Relaxed structures from a DFT study of interstitial Na at the C core of the basal 90° Shockley partial in SiC (P63mc)

They can include metastable forms and reference structures, such as a clean host or a free molecule. Learned potentials proposed many of the starting structures, and made any amorphous part.

The defect in the dipole's cell (C448NaSi448, charge -1), relaxed in r2SCAN:
897
Lattice="19.5527 -20.1928 -1.5565 17.7566 20.1928 1.5522 0 0 12.3107" pbc="T T T"
C 5.451 -2.965 -0.057
Si 8.97 -2.361 -0.142
C 17.57 -17.967 -0.021
Si 19.364 -17.347 -0.018
C 19.453 -15.452 -0.017
Si 15.938 -14.795 -0.015
Si 21.244 -14.829 -0.018
C 15.971 -12.905 -0.014
C 21.285 -12.923 -0.016
Si 14.208 -12.274 -0.013
Si 19.514 -12.29 -0.015
Si 24.853 -12.311 -0.02
C 14.208 -10.403 -0.012
C 19.524 -10.397 -0.012
C 24.868 -10.399 -0.014
Si 12.433 -9.789 -0.013
Si 17.746 -9.767 -0.011
Si 23.086 -9.757 -0.013
Si 28.436 -9.76 -0.015
C 12.419 -7.919 -0.016
C 17.726 -7.875 -0.008
C 23.079 -7.846 -0.009
C 28.443 -7.831 -0.009
Si 8.883 -7.334 -0.025
Si 14.178 -7.285 -0.01
Si 19.494 -7.242 -0.008
Si 24.86 -7.199 -0.008
Si 30.235 -7.206 -0.017
C 8.888 -5.483 -0.045
C 14.144 -5.411 -0.007
C 19.444 -5.353 -0.005
C 24.832 -5.287 -0.003
C 30.258 -5.289 -0.022
Si 10.648 -4.88 -0.007
Si 5.397 -4.819 -0.035
Si 15.887 -4.751 -0.004
Si 21.208 -4.707 -0.007
Si 32.077 -4.69 -0.014
Si 26.619 -4.619 0.031
C 10.659 -3.051 0.011
C 15.8 -2.861 0.002
C 21.097 -2.812 -0.009
C 32.154 -2.785 -0.021
Si 14.018 -2.259 0.005
Si 3.75 -2.249 -0.02
Si 19.278 -2.199 -0.002
Si 24.646 -2.116 0.013
Si 30.369 -2.108 -0.031
C 13.856 -0.37 0.013
C 19.074 -0.313 0.001
C 35.981 -0.306 -0.016
Si 12.078 0.224 0.045
C 26.565 -2.685 0.091
Si 27.169 0.539 0.37
Si 9.656 0.158 1.324
C 8.058 -2.951 1.409
Si 25.082 0.536 1.404
C 9.062 2.175 1.426
C 20.22 -17.983 1.525
C 22.119 -15.471 1.522
C 16.804 -15.433 1.522
Si 23.921 -14.856 1.519
Si 18.583 -14.81 1.521
C 13.327 -12.882 1.527
C 18.624 -12.913 1.523
C 23.955 -12.94 1.521
Si 16.858 -12.282 1.524
Si 22.18 -12.298 1.523
C 11.552 -10.409 1.528
C 16.863 -10.399 1.527
C 22.193 -10.396 1.526
C 27.542 -10.407 1.524
Si 9.775 -9.8 1.526
Si 15.088 -9.777 1.528
Si 20.411 -9.764 1.527
Si 25.762 -9.755 1.525
C 9.769 -7.937 1.515
C 15.069 -7.895 1.529
C 20.396 -7.863 1.531
C 25.764 -7.832 1.53
Si 11.537 -7.325 1.528
Si 16.829 -7.258 1.532
Si 22.17 -7.227 1.53
Si 27.55 -7.188 1.535
C 11.526 -5.472 1.531
C 6.258 -5.442 1.514
C 16.783 -5.374 1.536
C 22.124 -5.332 1.533
C 27.556 -5.269 1.546
Si 8.028 -4.821 1.476
Si 13.26 -4.796 1.534
Si 18.535 -4.727 1.535
Si 23.896 -4.677 1.534
Si 29.383 -4.657 1.531
C 2.872 -2.874 1.531
C 13.215 -2.914 1.544
C 18.428 -2.835 1.538
C 23.781 -2.782 1.537
C 29.45 -2.76 1.531
Si 6.292 -2.334 1.499
Si 11.452 -2.338 1.539
Si 16.626 -2.219 1.547
Si 21.946 -2.175 1.535
Si 33.108 -2.175 1.522
C 6.014 -0.614 1.536
C 1.293 -0.321 1.541
C 21.703 -0.293 1.533
C 33.344 -0.282 1.495
Si 3.101 0.278 1.548
Si 19.905 0.328 1.544
Si 35.144 0.334 1.517
Si 29.919 0.395 1.522
Na 7.408 0.862 1.509
C 3.34 2.179 1.538
C 19.734 2.22 1.545
Si 5.169 2.787 1.531
Si 10.81 2.785 1.527
Si 21.475 2.866 1.542
Si 31.854 2.894 1.54
C 5.249 4.696 1.532
C 10.717 4.686 1.539
C 16.079 4.712 1.546
C 21.403 4.751 1.546
C 31.92 4.78 1.54
Si 7.055 5.312 1.515
Si 12.491 5.329 1.545
Si 17.846 5.356 1.545
Si 28.427 5.461 1.547
C 7.08 7.233 1.53
C 12.456 7.237 1.543
C 17.805 7.251 1.544
C 23.123 7.285 1.548
C 28.428 7.324 1.543
Si 10.664 7.859 1.541
Si 16.019 7.871 1.545
Si 21.346 7.89 1.545
Si 26.654 7.921 1.549
C 10.662 9.776 1.543
C 16.01 9.765 1.544
C 21.332 9.767 1.543
C 26.647 9.78 1.541
Si 14.233 10.403 1.544
Si 19.56 10.396 1.543
Si 24.871 10.391 1.541
C 14.25 12.309 1.545
C 19.569 12.283 1.541
C 24.869 12.256 1.536
Si 16.04 12.929 1.544
Si 21.345 12.898 1.539
C 16.089 14.822 1.544
C 21.377 14.771 1.535
Si 17.886 15.448 1.543
C 17.987 17.343 1.544
Si 16.242 17.992 1.544
Si 27.659 -2.093 1.607
C 11.363 -0.454 1.565
C 16.417 -0.333 1.564
Si 14.595 0.278 1.592
C 14.399 2.175 1.558
C 30.079 2.289 1.556
C 24.913 2.388 1.552
Si 16.166 2.82 1.551
Si 26.663 2.994 1.601
C 26.667 4.849 1.573
Si 23.152 5.407 1.552
C 28.151 -0.239 1.737
C 8.852 -0.499 2.766
Si 8.892 -2.298 2.946
Si 8.886 -7.324 3.047
C 8.889 -5.467 3.024
Si 24.687 -2.12 3.045
C 24.416 -0.237 3.001
C 30.81 -0.25 3.012
Si 32.552 0.36 3.047
Si 7.996 2.788 3.043
C 7.968 4.679 3.043
C 17.564 -17.965 3.059
Si 19.358 -17.342 3.06
C 19.449 -15.448 3.06
Si 15.948 -14.781 3.062
Si 21.24 -14.825 3.058
C 15.978 -12.897 3.064
C 21.282 -12.921 3.06
Si 14.21 -12.276 3.067
Si 19.512 -12.289 3.063
Si 24.855 -12.311 3.058
C 14.21 -10.405 3.068
C 19.523 -10.397 3.066
C 24.869 -10.398 3.063
Si 12.435 -9.793 3.066
Si 17.744 -9.768 3.067
Si 23.086 -9.757 3.065
Si 28.436 -9.76 3.066
C 12.424 -7.928 3.064
C 17.725 -7.876 3.07
C 23.079 -7.846 3.068
C 28.442 -7.831 3.074
Si 14.179 -7.285 3.069
Si 19.493 -7.243 3.07
Si 24.861 -7.201 3.069
Si 30.235 -7.206 3.075
C 14.145 -5.412 3.073
C 19.442 -5.354 3.074
C 24.834 -5.29 3.07
C 30.259 -5.29 3.083
Si 5.409 -4.812 3.07
Si 10.64 -4.838 3.057
Si 15.884 -4.748 3.077
Si 21.205 -4.709 3.072
Si 32.084 -4.698 3.071
Si 26.622 -4.621 3.076
C 5.484 -2.957 3.088
C 10.633 -2.977 3.067
C 15.791 -2.856 3.086
C 21.09 -2.817 3.073
C 32.174 -2.804 3.074
C 26.573 -2.689 3.078
Si 14.001 -2.25 3.098
Si 3.775 -2.249 3.076
Si 19.274 -2.2 3.078
Si 30.407 -2.112 3.067
C 3.853 -0.354 3.148
C 19.061 -0.316 3.077
C 35.973 -0.304 3.069
Si 5.655 0.155 3.123
Si 0.475 0.316 3.087
Si 17.262 0.309 3.093
Si 22.561 0.361 3.051
C 6.077 2.118 3.053
C 11.682 2.115 3.104
C 17.082 2.204 3.088
C 22.36 2.247 3.083
C 32.704 2.255 3.072
C 27.525 2.379 3.147
Si 2.481 2.82 3.083
Si 13.469 2.775 3.101
Si 18.834 2.844 3.083
Si 24.074 2.932 3.102
Si 34.479 2.87 3.07
Si 29.275 3.001 3.09
C 13.39 4.681 3.087
C 18.749 4.731 3.083
C 24.035 4.803 3.101
C 29.3 4.852 3.081
Si 9.782 5.295 3.074
Si 15.167 5.334 3.087
Si 20.507 5.376 3.084
Si 25.786 5.448 3.107
Si 31.07 5.438 3.079
C 9.767 7.219 3.079
C 15.13 7.239 3.084
C 20.468 7.264 3.083
C 25.773 7.314 3.091
Si 7.982 7.865 3.074
Si 13.342 7.865 3.085
Si 18.688 7.879 3.083
Si 23.998 7.909 3.086
Si 29.312 7.922 3.082
C 13.336 9.77 3.085
C 18.675 9.765 3.082
C 23.987 9.773 3.08
Si 11.557 10.421 3.083
Si 16.901 10.4 3.082
Si 22.216 10.397 3.08
C 11.568 12.344 3.085
C 16.918 12.297 3.082
C 22.221 12.275 3.078
Si 18.7 12.919 3.081
Si 23.996 12.885 3.073
Si 13.366 12.951 3.083
C 18.747 14.806 3.081
C 13.407 14.85 3.082
Si 20.536 15.428 3.079
Si 15.217 15.466 3.083
C 15.315 17.363 3.082
Si 18.895 17.976 3.086
C 13.74 -0.369 3.158
Si 11.838 0.201 3.218
Si 27.872 0.566 3.441
Si 8.426 0.204 4.338
C 8.089 -2.99 4.513
Si 29.962 0.542 4.469
C 20.216 -17.976 4.598
Si 22.029 -17.357 4.599
C 22.115 -15.46 4.597
C 16.8 -15.433 4.6
Si 23.919 -14.854 4.591
Si 18.581 -14.808 4.599
C 13.324 -12.889 4.606
C 18.623 -12.912 4.602
C 23.954 -12.939 4.595
Si 16.857 -12.281 4.604
Si 22.179 -12.297 4.599
C 11.553 -10.409 4.605
C 16.862 -10.398 4.607
C 22.193 -10.395 4.603
C 27.542 -10.408 4.602
Si 9.776 -9.802 4.6
Si 15.087 -9.775 4.607
Si 20.412 -9.762 4.605
Si 25.762 -9.754 4.603
C 9.77 -7.941 4.586
C 15.068 -7.893 4.609
C 20.397 -7.861 4.608
C 25.762 -7.83 4.608
Si 11.534 -7.324 4.597
Si 16.829 -7.257 4.61
Si 22.173 -7.224 4.608
Si 27.545 -7.179 4.613
C 6.269 -5.461 4.598
C 11.52 -5.467 4.596
C 16.781 -5.373 4.615
C 22.131 -5.326 4.61
C 27.534 -5.245 4.625
Si 8.035 -4.848 4.561
Si 13.256 -4.799 4.612
Si 18.534 -4.727 4.614
Si 23.907 -4.669 4.607
Si 29.337 -4.606 4.608
C 2.872 -2.872 4.616
C 13.202 -2.92 4.628
C 18.425 -2.835 4.618
C 23.815 -2.767 4.6
C 29.332 -2.632 4.602
Si 11.427 -2.373 4.643
Si 6.396 -2.297 4.593
Si 16.626 -2.218 4.625
Si 21.958 -2.173 4.605
Si 33.117 -2.175 4.604
C 1.305 -0.318 4.646
C 16.429 -0.332 4.634
C 21.703 -0.293 4.582
C 33.342 -0.283 4.602
Si 19.903 0.328 4.605
Si 35.139 0.336 4.611
Si 25.122 0.387 4.601
C 8.822 2.103 4.551
C 3.355 2.19 4.629
C 14.415 2.179 4.635
C 19.729 2.22 4.62
C 24.961 2.286 4.633
C 30.137 2.392 4.618
Si 10.7 2.683 4.618
Si 5.207 2.765 4.613
Si 16.173 2.823 4.628
Si 21.469 2.867 4.619
Si 31.887 2.938 4.613
C 10.669 4.625 4.619
C 5.259 4.682 4.611
C 16.083 4.714 4.624
C 21.4 4.752 4.622
C 26.665 4.835 4.649
C 31.939 4.81 4.615
Si 7.064 5.305 4.603
Si 12.464 5.297 4.622
Si 17.848 5.357 4.623
Si 23.145 5.42 4.628
Si 28.427 5.45 4.63
C 7.082 7.229 4.61
C 12.443 7.219 4.621
C 17.806 7.252 4.622
C 23.119 7.293 4.625
C 28.428 7.318 4.623
Si 10.66 7.858 4.62
Si 16.02 7.871 4.622
Si 21.344 7.894 4.622
Si 26.654 7.919 4.627
C 10.661 9.776 4.621
C 16.01 9.765 4.621
C 21.331 9.769 4.619
C 26.647 9.778 4.617
Si 14.233 10.406 4.622
Si 19.56 10.398 4.62
Si 24.873 10.393 4.617
C 14.25 12.312 4.622
C 19.572 12.286 4.619
C 24.872 12.26 4.611
Si 16.04 12.93 4.621
Si 21.349 12.902 4.617
C 16.089 14.823 4.621
C 21.385 14.777 4.618
Si 17.887 15.45 4.621
C 17.987 17.346 4.626
Si 16.24 17.993 4.624
Si 27.38 -2.065 4.673
C 6.604 -0.405 4.651
Si 3.118 0.298 4.681
Si 14.618 0.283 4.655
Si 26.67 2.975 4.675
C 26.895 -0.233 4.799
C 11.05 -0.545 4.884
C 9.493 -0.539 5.632
Si 8.983 -2.374 6.003
C 17.564 -17.963 6.132
Si 19.356 -17.338 6.133
C 19.449 -15.445 6.137
Si 15.938 -14.795 6.14
Si 21.239 -14.82 6.135
C 15.971 -12.905 6.142
C 21.282 -12.918 6.138
Si 14.207 -12.274 6.143
Si 19.512 -12.287 6.14
Si 24.854 -12.311 6.135
C 14.208 -10.403 6.144
C 19.523 -10.396 6.143
C 24.867 -10.398 6.141
Si 12.432 -9.79 6.145
Si 17.745 -9.766 6.145
Si 23.086 -9.757 6.142
Si 28.436 -9.761 6.141
C 12.418 -7.919 6.144
C 17.726 -7.874 6.148
C 23.079 -7.846 6.146
C 28.442 -7.831 6.147
Si 8.887 -7.347 6.124
Si 14.176 -7.282 6.149
Si 19.494 -7.242 6.148
Si 24.86 -7.199 6.147
Si 30.234 -7.206 6.138
C 8.895 -5.502 6.101
C 30.257 -5.29 6.133
Si 10.65 -4.886 6.147
Si 5.414 -4.806 6.129
Si 21.207 -4.707 6.149
Si 32.076 -4.691 6.14
C 5.494 -2.922 6.129
C 21.096 -2.812 6.147
C 32.151 -2.785 6.133
Si 30.367 -2.108 6.123
C 24.239 -0.262 6.104
C 35.978 -0.305 6.146
C 30.627 -0.216 6.075
Si 22.497 0.351 6.131
Si 32.479 0.372 6.117
C 32.689 2.257 6.149
Si 7.96 2.723 6.114
Si 34.472 2.869 6.15
C 7.962 4.651 6.138
C 14.14 -5.407 6.155
C 19.444 -5.352 6.151
C 24.832 -5.287 6.153
Si 15.882 -4.749 6.155
Si 26.619 -4.619 6.186
C 10.663 -3.059 6.168
C 15.789 -2.858 6.165
C 26.565 -2.684 6.246
Si 14.001 -2.254 6.171
Si 3.787 -2.241 6.151
Si 19.277 -2.198 6.154
Si 24.646 -2.116 6.168
C 13.806 -0.366 6.198
C 4.036 -0.348 6.21
C 19.073 -0.313 6.157
Si 5.934 0.232 6.242
Si 0.463 0.322 6.162
Si 17.259 0.31 6.173
C 6.1 2.136 6.176
C 11.704 2.12 6.161
C 17.082 2.204 6.169
C 22.352 2.246 6.153
C 27.514 2.356 6.226
Si 13.477 2.791 6.164
Si 18.835 2.842 6.162
Si 24.069 2.936 6.155
Si 29.267 2.949 6.173
C 13.392 4.688 6.162
C 18.75 4.73 6.162
C 24.032 4.805 6.159
C 29.294 4.821 6.167
Si 9.766 5.283 6.153
Si 15.169 5.338 6.161
Si 20.508 5.375 6.162
Si 25.786 5.446 6.181
Si 31.063 5.427 6.157
C 9.763 7.213 6.156
C 15.13 7.24 6.16
C 20.469 7.263 6.161
C 25.773 7.312 6.168
Si 7.981 7.865 6.152
Si 13.34 7.86 6.159
Si 18.689 7.88 6.161
Si 23.998 7.908 6.163
Si 29.312 7.923 6.16
C 13.337 9.766 6.159
C 18.675 9.765 6.16
C 23.988 9.773 6.157
Si 11.558 10.415 6.161
Si 16.902 10.399 6.16
Si 22.216 10.395 6.158
C 11.574 12.332 6.163
C 16.918 12.297 6.16
C 22.222 12.272 6.155
Si 13.369 12.948 6.163
Si 18.7 12.919 6.158
Si 23.999 12.873 6.153
C 13.412 14.847 6.165
C 18.747 14.806 6.16
Si 20.535 15.431 6.159
Si 15.219 15.465 6.162
C 15.321 17.362 6.163
Si 18.897 17.978 6.17
Si 12.005 0.221 6.258
Si 27.169 0.539 6.525
Si 9.424 0.201 7.415
C 8.075 -3.029 7.541
Si 8.033 -4.874 7.621
C 33.333 -0.281 7.647
Si 25.082 0.537 7.559
C 8.976 2.099 7.596
C 20.21 -17.977 7.669
Si 22.023 -17.356 7.669
C 22.112 -15.459 7.672
C 16.803 -15.432 7.678
Si 23.916 -14.851 7.669
Si 18.582 -14.808 7.677
C 13.327 -12.882 7.682
C 18.623 -12.912 7.679
C 23.953 -12.937 7.674
Si 16.858 -12.281 7.68
Si 22.179 -12.296 7.678
C 11.552 -10.41 7.684
C 16.863 -10.399 7.682
C 22.193 -10.395 7.681
C 27.542 -10.407 7.679
Si 9.776 -9.803 7.682
Si 15.087 -9.776 7.684
Si 20.411 -9.763 7.683
Si 25.762 -9.755 7.68
C 9.769 -7.94 7.672
C 15.069 -7.894 7.685
C 20.396 -7.863 7.686
C 25.763 -7.833 7.685
Si 11.534 -7.322 7.688
Si 16.829 -7.257 7.687
Si 22.171 -7.227 7.685
Si 27.549 -7.189 7.69
C 6.259 -5.457 7.669
C 11.516 -5.464 7.696
C 16.782 -5.373 7.692
C 22.124 -5.332 7.688
C 27.556 -5.269 7.702
Si 13.248 -4.786 7.694
Si 18.534 -4.727 7.69
Si 23.896 -4.677 7.69
Si 29.382 -4.657 7.686
C 2.875 -2.874 7.681
C 13.181 -2.897 7.71
C 18.426 -2.834 7.694
C 23.782 -2.782 7.692
C 29.449 -2.759 7.686
Si 6.372 -2.359 7.677
Si 11.405 -2.31 7.702
Si 16.623 -2.217 7.703
Si 21.948 -2.175 7.69
Si 33.103 -2.174 7.676
C 1.316 -0.318 7.688
C 16.413 -0.331 7.72
C 21.705 -0.293 7.687
Si 3.132 0.298 7.697
Si 14.59 0.284 7.748
Si 19.909 0.329 7.698
Si 35.128 0.337 7.666
Si 29.918 0.395 7.677
C 3.341 2.195 7.691
C 14.398 2.179 7.714
C 19.736 2.221 7.7
C 30.079 2.289 7.711
C 24.913 2.388 7.707
Si 5.178 2.79 7.687
Si 10.762 2.755 7.686
Si 16.166 2.822 7.706
Si 21.477 2.867 7.697
Si 31.853 2.895 7.695
C 5.247 4.697 7.686
C 10.696 4.662 7.695
C 16.078 4.713 7.701
C 21.403 4.751 7.701
C 26.667 4.849 7.728
C 31.919 4.78 7.695
Si 7.057 5.308 7.67
Si 12.477 5.315 7.7
Si 17.846 5.356 7.7
Si 23.152 5.407 7.707
Si 28.428 5.46 7.702
C 7.079 7.232 7.686
C 12.449 7.227 7.699
C 17.804 7.251 7.699
C 23.124 7.284 7.702
C 28.429 7.324 7.698
Si 10.659 7.853 7.697
Si 16.019 7.87 7.699
Si 21.347 7.89 7.699
Si 26.654 7.92 7.704
C 10.661 9.773 7.699
C 16.01 9.765 7.699
C 21.333 9.766 7.697
C 26.648 9.779 7.695
Si 14.232 10.402 7.699
Si 19.562 10.398 7.697
Si 24.871 10.387 7.696
C 14.25 12.308 7.701
C 19.574 12.287 7.697
C 24.871 12.251 7.691
Si 16.04 12.929 7.699
Si 21.351 12.902 7.694
C 16.089 14.821 7.7
C 21.39 14.78 7.693
Si 17.885 15.448 7.699
C 17.985 17.342 7.703
Si 16.24 17.993 7.701
Si 27.659 -2.093 7.762
C 11.184 -0.42 7.791
Si 26.663 2.994 7.756
C 6.745 -0.524 7.896
C 28.15 -0.239 7.893
C 8.276 -0.524 8.668
Si 8.805 -2.355 9.086
Si 7.941 2.713 9.132
C 17.563 -17.966 9.213
Si 19.357 -17.344 9.213
C 19.449 -15.449 9.215
Si 15.949 -14.782 9.218
Si 21.239 -14.825 9.215
C 15.978 -12.897 9.22
C 21.283 -12.921 9.217
Si 14.21 -12.276 9.223
Si 19.512 -12.289 9.219
Si 24.854 -12.312 9.212
C 14.209 -10.405 9.223
C 19.523 -10.397 9.222
C 24.869 -10.399 9.219
Si 12.434 -9.793 9.223
Si 17.745 -9.768 9.222
Si 23.086 -9.758 9.22
Si 28.435 -9.76 9.221
C 12.423 -7.926 9.221
C 17.726 -7.876 9.225
C 23.079 -7.846 9.224
C 28.442 -7.831 9.23
Si 8.885 -7.333 9.207
Si 14.178 -7.283 9.223
Si 19.494 -7.243 9.225
Si 24.861 -7.201 9.224
Si 30.234 -7.206 9.23
C 8.881 -5.476 9.187
C 14.142 -5.408 9.227
C 19.443 -5.354 9.228
C 24.834 -5.29 9.225
C 30.259 -5.29 9.238
Si 5.407 -4.819 9.215
Si 10.621 -4.828 9.216
Si 15.882 -4.747 9.231
Si 21.206 -4.709 9.227
Si 32.083 -4.698 9.227
Si 26.623 -4.622 9.231
C 5.484 -2.945 9.215
C 10.578 -2.937 9.229
C 15.785 -2.854 9.24
C 21.092 -2.817 9.227
C 32.172 -2.804 9.229
C 26.573 -2.689 9.234
Si 3.769 -2.254 9.221
Si 19.277 -2.2 9.231
Si 24.687 -2.12 9.2
Si 30.405 -2.112 9.223
C 3.938 -0.352 9.232
C 19.067 -0.315 9.229
C 35.956 -0.303 9.208
C 24.417 -0.237 9.157
C 30.807 -0.25 9.168
Si 0.448 0.322 9.213
Si 17.272 0.312 9.242
Si 22.562 0.361 9.206
Si 32.549 0.36 9.203
C 6.06 2.129 9.21
C 17.087 2.205 9.24
C 22.361 2.247 9.238
C 32.702 2.255 9.227
Si 18.837 2.845 9.236
Si 34.477 2.871 9.225
Si 29.275 3 9.246
C 7.955 4.643 9.189
C 13.388 4.683 9.241
C 18.751 4.732 9.238
C 29.3 4.852 9.237
Si 9.763 5.277 9.227
Si 15.166 5.336 9.241
Si 20.508 5.376 9.239
Si 31.07 5.437 9.235
C 9.761 7.209 9.235
C 15.128 7.24 9.239
C 20.469 7.264 9.238
C 25.774 7.313 9.247
Si 7.98 7.864 9.227
Si 13.339 7.86 9.239
Si 18.689 7.88 9.237
Si 23.998 7.907 9.241
Si 29.312 7.921 9.238
C 13.335 9.767 9.239
C 18.676 9.765 9.236
C 23.987 9.77 9.235
Si 11.556 10.419 9.237
Si 16.902 10.4 9.237
Si 22.215 10.393 9.235
C 11.568 12.343 9.24
C 16.918 12.296 9.237
C 22.22 12.27 9.233
Si 18.701 12.918 9.236
Si 23.994 12.871 9.228
Si 13.365 12.95 9.238
C 13.405 14.85 9.237
C 18.748 14.805 9.235
Si 20.536 15.427 9.232
Si 15.214 15.465 9.237
C 15.309 17.362 9.234
Si 18.897 17.976 9.236
Si 13.993 -2.248 9.252
C 13.731 -0.364 9.307
Si 5.745 0.232 9.268
C 11.681 2.122 9.255
C 27.525 2.379 9.303
Si 13.469 2.782 9.253
Si 24.075 2.932 9.257
C 24.035 4.803 9.257
Si 25.786 5.448 9.262
Si 11.848 0.219 9.369
Si 27.871 0.566 9.598
Si 8.312 0.206 10.505
Si 29.962 0.542 10.626
C 20.217 -17.983 10.75
Si 23.918 -14.853 10.747
C 9.768 -7.937 10.748
C 6.259 -5.469 10.746
C 11.513 -5.456 10.747
Si 8.021 -4.855 10.725
C 8.055 -2.992 10.678
C 2.856 -2.879 10.75
C 1.264 -0.32 10.743
C 21.704 -0.293 10.737
Si 3.052 0.304 10.733
C 8.803 2.085 10.664
Si 7.059 5.301 10.741
Si 22.028 -17.369 10.75
C 22.116 -15.468 10.752
C 16.802 -15.435 10.757
Si 18.583 -14.812 10.757
C 13.324 -12.888 10.761
C 18.624 -12.914 10.758
C 23.954 -12.939 10.751
Si 16.858 -12.282 10.76
Si 22.179 -12.298 10.755
C 11.552 -10.409 10.76
C 16.863 -10.399 10.762
C 22.193 -10.396 10.759
C 27.541 -10.409 10.756
Si 9.775 -9.801 10.758
Si 15.088 -9.775 10.761
Si 20.412 -9.763 10.76
Si 25.762 -9.755 10.758
C 15.07 -7.894 10.762
C 20.397 -7.862 10.763
C 25.762 -7.831 10.763
Si 11.532 -7.318 10.751
Si 16.83 -7.258 10.764
Si 22.173 -7.224 10.763
Si 27.545 -7.179 10.769
C 16.783 -5.374 10.767
C 22.131 -5.327 10.765
C 27.534 -5.245 10.781
Si 13.254 -4.798 10.766
Si 18.536 -4.728 10.767
Si 23.907 -4.67 10.763
Si 29.337 -4.606 10.763
C 13.193 -2.919 10.778
C 18.429 -2.836 10.77
C 23.816 -2.767 10.755
C 29.332 -2.632 10.759
Si 11.419 -2.363 10.798
Si 6.354 -2.313 10.76
Si 16.632 -2.218 10.774
Si 21.958 -2.173 10.76
Si 33.117 -2.176 10.759
Si 27.38 -2.065 10.829
C 6.528 -0.414 10.817
C 16.444 -0.332 10.777
C 33.342 -0.283 10.756
Si 14.643 0.287 10.792
Si 19.905 0.328 10.76
Si 35.138 0.335 10.761
Si 25.121 0.387 10.756
C 3.336 2.194 10.758
C 14.423 2.182 10.782
C 19.73 2.22 10.775
C 24.96 2.286 10.789
C 30.137 2.391 10.775
Si 10.702 2.679 10.767
Si 5.186 2.78 10.765
Si 16.179 2.827 10.779
Si 21.469 2.867 10.774
Si 31.888 2.937 10.769
Si 26.669 2.975 10.831
C 10.663 4.62 10.774
C 5.251 4.69 10.762
C 16.085 4.716 10.777
C 21.4 4.752 10.777
C 26.665 4.835 10.804
C 31.939 4.809 10.771
Si 12.462 5.296 10.777
Si 17.85 5.358 10.777
Si 23.146 5.419 10.783
Si 28.427 5.45 10.786
C 7.081 7.227 10.761
C 12.442 7.217 10.777
C 17.807 7.253 10.776
C 23.119 7.292 10.78
C 28.428 7.317 10.779
Si 10.658 7.856 10.772
Si 16.021 7.871 10.776
Si 21.344 7.893 10.777
Si 26.655 7.919 10.783
C 10.661 9.774 10.775
C 16.01 9.766 10.775
C 21.33 9.767 10.775
C 26.648 9.777 10.774
Si 14.233 10.405 10.775
Si 19.56 10.397 10.775
Si 24.872 10.388 10.772
C 14.25 12.311 10.776
C 19.571 12.285 10.775
C 24.871 12.254 10.766
Si 16.039 12.929 10.775
Si 21.348 12.898 10.772
C 16.087 14.822 10.775
C 21.384 14.774 10.769
Si 17.883 15.448 10.772
C 17.979 17.343 10.769
Si 16.233 17.992 10.771
C 11.051 -0.529 11
C 26.894 -0.233 10.955
C 9.509 -0.539 11.717
C 3.813 -0.352 12.249
C 30.631 -0.216 12.232
Si 7.987 2.769 12.218
C 24.238 -0.262 12.26
Si 5.605 0.165 12.3
Si 0.466 0.316 12.304
Si 17.261 0.31 12.326
Si 22.496 0.351 12.287
Si 32.485 0.371 12.275
C 6.059 2.121 12.31
C 11.726 2.122 12.302
C 17.082 2.203 12.323
C 22.351 2.246 12.309
C 32.692 2.256 12.306
Si 13.492 2.796 12.312
Si 18.835 2.841 12.317
Si 24.069 2.936 12.311
Si 29.267 2.949 12.329
Si 34.476 2.866 12.307
C 7.962 4.667 12.284
C 13.398 4.693 12.315
C 18.75 4.73 12.317
C 24.032 4.804 12.315
C 29.294 4.821 12.323
Si 9.775 5.292 12.308
Si 15.173 5.34 12.314
Si 20.508 5.375 12.317
Si 25.785 5.446 12.336
Si 31.063 5.426 12.313
C 9.765 7.217 12.311
C 15.132 7.242 12.314
C 20.469 7.263 12.317
C 25.773 7.312 12.323
Si 7.981 7.864 12.304
Si 13.343 7.863 12.312
Si 18.689 7.879 12.316
Si 23.998 7.907 12.319
Si 29.312 7.923 12.315
C 13.338 9.768 12.313
C 18.675 9.764 12.315
C 23.987 9.772 12.313
Si 11.559 10.416 12.314
Si 16.901 10.399 12.315
Si 22.214 10.393 12.313
C 11.574 12.332 12.317
C 16.916 12.296 12.315
C 22.219 12.269 12.31
Si 13.369 12.948 12.318
Si 18.698 12.917 12.313
Si 23.995 12.867 12.305
C 13.412 14.847 12.319
C 18.742 14.803 12.311
Si 20.528 15.425 12.307
Si 15.219 15.464 12.316
C 15.321 17.362 12.316
Si 18.883 17.975 12.306
C 27.514 2.355 12.382
